Relaxed crystal structures

Cs3AuTe2 (Ibam), relaxed in r2SCAN+rVV10:
{"group": "Ibam", "cell": {"a": 8.866, "b": 13.342, "c": 10.491}, "sites": [["Cs", "4a", 0, 0, 0.25], ["Cs", "8g", 0, 0.2963, 0.25], ["Au", "4d", 0.5, 0, 0], ["Te", "8j", 0.2511, 0.1068, 0]]}

Na3AuTe2 (Ibam), relaxed in r2SCAN+rVV10:
{"group": "Ibam", "cell": {"a": 7.185, "b": 12.553, "c": 8.164}, "sites": [["Na", "4a", 0, 0, 0.25], ["Na", "8g", 0, 0.2906, 0.25], ["Au", "4d", 0.5, 0, 0], ["Te", "8j", 0.2202, 0.1337, 0]]}

Li3AuTe2 (Ibam), relaxed in r2SCAN+rVV10:
{"group": "Ibam", "cell": {"a": 6.668, "b": 12.108, "c": 7.112}, "sites": [["Li", "4a", 0, 0, 0.25], ["Li", "8g", 0, 0.2866, 0.25], ["Au", "4d", 0.5, 0, 0], ["Te", "8j", 0.2051, 0.1401, 0]]}

K3AgTe2 (Ibam), relaxed in r2SCAN+rVV10:
{"group": "Ibam", "cell": {"a": 7.822, "b": 14.358, "c": 8.927}, "sites": [["K", "4a", 0, 0, 0.25], ["K", "8g", 0, 0.2705, 0.25], ["Ag", "4d", 0.5, 0, 0], ["Te", "8j", 0.2437, 0.1231, 0]]}

Cs3AuTe2 (C2/c), relaxed in r2SCAN+rVV10:
{"group": "C2/c", "cell": {"a": 11.216, "b": 9.417, "c": 12.739, "beta": 123.54}, "sites": [["Cs", "4e", 0, -0.1063, 0.25], ["Cs", "8f", 0.2872, -0.0762, 0.1191], ["Au", "4b", 0, 0.5, 0], ["Te", "8f", 0.082, 0.2421, 0.0758]]}

K3AuTe2 (C2/c), relaxed in r2SCAN+rVV10:
{"group": "C2/c", "cell": {"a": 10.266, "b": 8.959, "c": 11.91, "beta": 123.84}, "sites": [["K", "4e", 0, -0.1275, 0.25], ["K", "8f", 0.2849, -0.0857, 0.1175], ["Au", "4b", 0, 0.5, 0], ["Te", "8f", 0.0879, 0.2306, 0.0873]]}

Cs3AuTe2 (R-3c), relaxed in r2SCAN+rVV10:
{"group": "R-3c", "cell": {"a": 10.364, "c": 19.608}, "sites": [["Cs", "18e", 0.298, 0, 0.25], ["Au", "6b", 0, 0, 0], ["Te", "12c", 0, 0, 0.1325]]}

Cs3AuTe2 (R-3c), relaxed in r2SCAN:
{"group": "R-3c", "cell": {"a": 10.466, "c": 19.999}, "sites": [["Cs", "18e", 0.2953, 0, 0.25], ["Au", "6b", 0, 0, 0], ["Te", "12c", 0, 0, 0.1302]]}
